Relaxed surfaces of GeTa2O6 (C2/c)

Miller indices refer to the conventional cell with roughly a = 16.7 Å, b = 4.8 Å, c = 5.5 Å, beta = 91.0°. A slab's termination, or an adsorbate's site, needn't be the most stable one. Unless it was free, the lattice is the bulk crystal's, which may come from another functional.

A (100) slab (4 Ge, 24 O and 8 Ta atoms), relaxed in r2SCAN:
36
Lattice="4.8648 0 0 0 5.5277 0 0 0 31.762" pbc="T T F"
Ge 3.635 4.55 7.91
O 4.428 0.556 8.629
O 0.076 3.502 8.73
O 2.371 4.954 9.663
O 2.466 2.285 9.771
Ta 1.119 3.628 10.247
Ta 3.646 0.934 10.272
O 0.216 1.966 11.128
O 4.596 4.74 11.183
O 2.633 0.726 12.127
O 2.128 3.524 12.192
Ta 3.615 4.564 13.023
Ta 1.228 1.816 13.059
O 0.124 0.378 13.506
O 4.665 3.113 13.498
O 2.105 2.06 14.68
O 2.825 4.949 14.742
Ge 3.375 1.17 15.776
Ge 1.49 4.219 15.986
O 2.04 0.44 17.02
O 2.76 3.329 17.082
O 0.2 2.276 18.264
O 4.741 5.011 18.256
Ta 1.25 0.825 18.739
Ta 3.637 3.572 18.703
O 2.736 1.865 19.57
O 2.232 4.663 19.635
O 0.269 0.649 20.579
O 4.649 3.423 20.634
Ta 3.745 1.761 21.515
Ta 1.219 4.455 21.49
O 2.399 3.104 21.991
O 2.494 0.435 22.099
O 4.789 1.887 23.032
O 0.437 4.833 23.133
Ge 1.23 0.838 23.852

A (100) slab (4 Ge, 24 O and 8 Ta atoms), relaxed in r2SCAN:
36
Lattice="4.8648 0 0 0 5.5277 0 0 0 30.6813" pbc="T T F"
O 0.097 0.619 7.421
O 4.768 3.383 7.421
Ta 3.79 1.905 8.242
Ta 1.074 4.669 8.242
O 2.513 0.441 8.344
O 2.352 3.205 8.344
O 4.437 2.052 10.007
O 0.428 4.815 10.007
Ge 0.925 1.102 11.103
Ge 3.94 3.866 11.103
O 4.506 0.437 12.296
O 0.359 3.2 12.296
O 2.634 2.236 13.508
O 2.231 5 13.508
Ta 3.671 0.755 13.959
Ta 1.194 3.519 13.959
O 0.304 1.775 14.811
O 4.561 4.539 14.811
O 2.736 0.641 15.871
O 2.129 3.404 15.871
Ta 1.238 1.661 16.723
Ta 3.627 4.425 16.723
O 0.201 0.18 17.173
O 4.664 2.944 17.173
O 2.073 1.979 18.386
O 2.792 4.743 18.386
Ge 3.357 1.314 19.578
Ge 1.508 4.078 19.578
O 2.004 0.364 20.675
O 2.861 3.128 20.675
O 0.081 1.975 22.337
O 4.784 4.739 22.337
Ta 1.358 0.511 22.439
Ta 3.507 3.275 22.439
O 2.53 1.797 23.26
O 2.335 4.56 23.26
